WPd2 (I4/mmm)

WPd2 was modelled from TaPd2 (I4/mmm; itself a constructed crystal) by replacing Ta by W.

The geometry is from r2SCAN (our DFT code, 500 eV cutoff) under symmetry constraints. Values from PBEsol (our DFT code) follow a separate relaxation.

Computing times, on virtual CPUs of a shared AMD EPYC server
Method | k-points | One run
r2SCAN (our DFT code) | 12×12×12 | 40 s on 1 CPU
r2SCAN (VASP) | 12×12×12 | not given
PBEsol (our DFT code) | 12×12×12 | 26 s on 1 CPU
SCAN (VASP) | 12×12×12 | not given
TM (VASP) | 12×12×12 | not given
HSE06 (our DFT code) | 10×10×10 | 56 s on 4 CPUs
HSEsol (our DFT code) | 10×10×10 | 59 s on 4 CPUs
RPA@r2SCAN (VASP) | n/a | not given
PBEsol+DMFT (w2dynamics) | 20×20×20 | not given
One run is the wall time to compute the 3-atom cell from scratch, at fixed geometry with those k-points, plus any analysis of its bands, orbitals and charges, which differs between methods. The RPA's time for a cell covers about twenty starts of its program, on the primitive cell and several k-meshes, which count as one run. DMFT's k-points and times are for primitive cells, which can have fewer atoms, and one run covers its bands and all the iterations of its loop.

A machine-learned potential finds that this structure, once disturbed, distorts and gains at least 130 meV per atom. The plasma energy is the unscreened one, from the bands' slopes on the Fermi surface, which was sampled on a fine grid of its own, and not on the k-mesh. It is not the plasmon's energy, which is shifted by transitions between bands. Among metals that have been measured, Drude fits to optical data mostly come within 10% of such values for simple and noble metals. They are up to about 40% lower for transition metals and their compounds, and lower still for strongly correlated ones. The mean over directions is a root mean square. Spin-orbit coupling can matter with W: in tests on metals with 5d elements, it lowered the plasma energy by 5% typically and 17% at most. The product ρλ of resistivity and mean free path follows from the Fermi surface alone, which was sampled on a fine grid of its own, and not on the k-mesh. It assumes one mean free path λ for all electrons, and gives neither ρ nor λ by itself. The smaller it is, the less resistivity a thin film's or wire's surfaces add. As a guide to real films it is rough: among metals that have been measured, fits to resistivity against thickness match it for some, and are larger for most, at times tenfold. The mean over directions is a harmonic one. Spin-orbit coupling can matter with W: in tests on W and Pt, it raised ρλ by 10 to 25%.

The crystal is tetragonal (I4/mmm). Its primitive cell in fractional coordinates:
a, b, c = 3.3, 3.3, 4.761 Å; α, β, γ = 110.28°, 110.28°, 90°
Pd 0.6668 0.6668 0.3335
Pd 0.3332 0.3332 0.6665
W 0 0 0

At 0 K, PBEsol finds it unstable against strain. In r2SCAN it is unstable against its elements. The RPA's numerical error is about 5 meV per atom in a crystal with a clear gap and 15 in one without, or at times three times that, so it doesn't resolve smaller differences. In RPA@r2SCAN (VASP), at the r2SCAN geometry, this crystal's formation energy from the elements is 0.066 eV/atom.

Method | Formation energy (eV/atom) | Volume per atom (Å³) | Drude plasma energy (mean over directions), in eV | Resistivity times mean free path, ρλ (mean over directions), in 10⁻¹⁶ Ω m²
r2SCAN | 0.122 | 15.07 | 2.03 | 30.2
PBEsol | 0.045 | 14.84 | 2.00 | 33.1

It has no band gap in r2SCAN, and the states at the Fermi level are mainly W d and Pd d. It has none in HSE06 or HSEsol either. In VASP, r2SCAN gives a resistivity times mean free path, ρλ (mean over directions) of 33.5 × 10⁻¹⁶ Ω m². The force field EAM has no result, as it relaxes the crystal to another structure. Dynamical mean-field theory (PBEsol+DMFT in w2dynamics; U = 5.1 eV and J = 0.7 eV on Pd d) describes the paramagnet at 600 K. Such results depend on U and J. The paramagnet is a Fermi liquid. It has a mass enhancement of 1.0 and no large unscreened d moment.